Relaxed surfaces of BaWS4 (I-4)

Miller indices refer to the conventional cell with roughly a = 7.7 Å, c = 5.0 Å. A slab's termination, or an adsorbate's site, needn't be the most stable one. Unless it was free, the lattice is the bulk crystal's, which may come from another functional.

A (112) slab (5 Ba, 20 S and 5 W atoms), relaxed in r2SCAN+rVV10 with the first 11 atoms held:
30
Lattice="6.0468 0 0 0 10.9358 0 0 0 28.3222" pbc="T T F"
W 1.921 2.734 12.084
Ba 4.944 5.468 12.084
S 5.823 8.729 12.569
S 0.921 1.002 12.968
S 1.874 4.466 13.418
S 2.908 7.675 14.048
Ba 3.842 0 14.418
W 0.819 8.202 14.418
S 4.721 3.261 14.904
S 5.865 6.47 15.303
S 0.771 9.934 15.753
S 1.904 8.935 7.993
S 5.077 7.672 9.231
W 3.034 8.242 9.72
Ba 0.09 10.708 10.106
S 0.867 3.173 10.219
S 2.087 6.529 10.692
S 3.096 9.98 11.11
S 4.016 2.233 11.683
S 1.823 2.268 16.478
W 5.747 2.763 16.784
Ba 2.701 5.57 16.785
S 3.603 8.688 17.226
S 4.753 1.029 17.711
S 5.69 4.479 18.105
Ba 1.65 10.729 18.708
S 0.586 7.799 18.875
W 4.498 8.162 19.183
S 3.54 6.334 19.853
S 4.172 9.852 20.543

A (100) slab (4 Ba, 16 S and 4 W atoms), relaxed in r2SCAN+rVV10 with the first 10 atoms held:
24
Lattice="5.1638 0 0 0 7.7328 0 0 0 30.5935" pbc="T T F"
S 0.064 6.136 12.512
W 1.291 0 13.364
Ba 2.582 3.866 13.364
S 0.064 1.597 14.215
S 2.518 6.881 14.961
S 5.1 4.718 15.633
S 2.646 2.269 16.378
Ba 0 0 17.23
W 3.873 3.866 17.23
S 2.646 5.464 18.082
S 0.011 4.911 7.968
S 2.895 2.14 8.464
W 3.903 3.879 9.384
Ba 5.047 0.011 9.737
S 2.605 5.421 10.276
S 5.111 3.078 11.049
S 2.498 0.872 11.761
S 5.08 2.995 18.832
S 2.529 0.789 19.545
S 0.023 6.178 20.317
Ba 2.465 3.855 20.856
W 1.321 7.72 21.209
S 0.313 1.726 22.13
S 2.592 6.688 22.625

A (001) slab (10 Ba, 40 S and 10 W atoms), relaxed in r2SCAN+rVV10 with the first 22 atoms held:
60
Lattice="7.7328 0 0 0 15.4656 0 0 0 28.7096" pbc="T T F"
S 3.015 1.597 13
S 4.718 6.136 13
S 3.015 9.33 13
S 4.718 13.868 13
Ba 0 0 13.064
S 6.136 3.015 13.128
S 1.597 4.718 13.128
Ba 0 7.733 13.064
S 6.136 10.747 13.128
S 1.597 12.451 13.128
W 0 3.866 14.355
W 0 11.599 14.355
S 0.852 2.269 15.582
Ba 3.866 3.866 15.646
S 6.881 5.464 15.582
S 0.852 10.002 15.582
Ba 3.866 11.599 15.646
S 6.881 13.196 15.582
S 5.464 0.852 15.71
S 2.269 6.881 15.71
S 5.464 8.585 15.71
S 2.269 14.614 15.71
S 6.649 2.753 7.495
S 1.082 12.716 7.493
S 1.937 4.658 8.062
S 5.797 10.805 8.06
Ba 7.73 0.001 8.462
W 0.178 3.771 8.975
W 7.555 11.695 8.972
S 6.753 5.249 10.092
S 0.983 10.219 10.089
S 0.954 2.241 10.391
S 6.776 13.223 10.389
S 5.41 0.937 10.52
S 2.266 6.915 10.537
S 5.476 8.554 10.545
S 2.316 14.527 10.526
Ba 3.805 3.963 10.671
Ba 3.929 11.503 10.665
W 3.865 0 11.769
W 3.869 7.733 11.758
W 3.839 0.071 16.95
W 3.894 7.662 16.948
S 2.922 1.716 18.133
S 4.809 6.014 18.132
Ba 7.711 8.053 18.069
Ba 0.023 15.146 18.076
S 3.095 9.193 18.241
S 6.114 10.876 18.197
S 1.618 12.329 18.199
S 4.636 14.007 18.243
S 6.421 2.605 18.941
S 1.305 5.126 18.948
W 7.732 11.601 19.497
W 7.732 3.86 20.208
Ba 3.865 3.868 20.28
S 0.677 9.873 20.65
S 7.053 13.329 20.651
S 1.264 2.6 21.453
S 6.471 5.108 21.468

A (100) slab (6 Ba, 24 S and 6 W atoms), relaxed in r2SCAN+rVV10 with the first 12 atoms held:
36
Lattice="5.1638 0 0 0 7.7328 0 0 0 38.3263" pbc="T T F"
S 5.1 4.718 15.633
S 2.646 2.269 16.378
Ba 0 0 17.23
W 3.873 3.866 17.23
S 2.646 5.464 18.082
S 5.1 3.015 18.827
S 2.518 0.852 19.499
S 0.064 6.136 20.245
W 1.291 0 21.096
Ba 2.582 3.866 21.096
S 0.064 1.597 21.948
S 2.518 6.881 22.693
S 0.018 4.916 7.956
S 2.902 2.138 8.449
W 3.907 3.879 9.365
Ba 5.04 -0.001 9.767
S 2.602 5.418 10.257
S 5.111 3.082 11.035
S 2.49 0.856 11.762
S 0.047 6.134 12.562
Ba 2.588 3.87 13.256
W 1.291 0.003 13.389
S 0.065 1.605 14.218
S 2.526 6.882 14.97
S 5.108 4.717 23.356
S 2.647 2.261 24.108
W 3.873 3.863 24.937
Ba 0.006 7.729 25.07
S 2.629 5.465 25.764
S 5.072 3.011 26.564
S 2.529 0.784 27.291
S 0.02 6.181 28.069
Ba 2.458 3.867 28.559
W 1.326 7.721 28.961
S 0.32 1.728 29.877
S 2.6 6.683 30.37
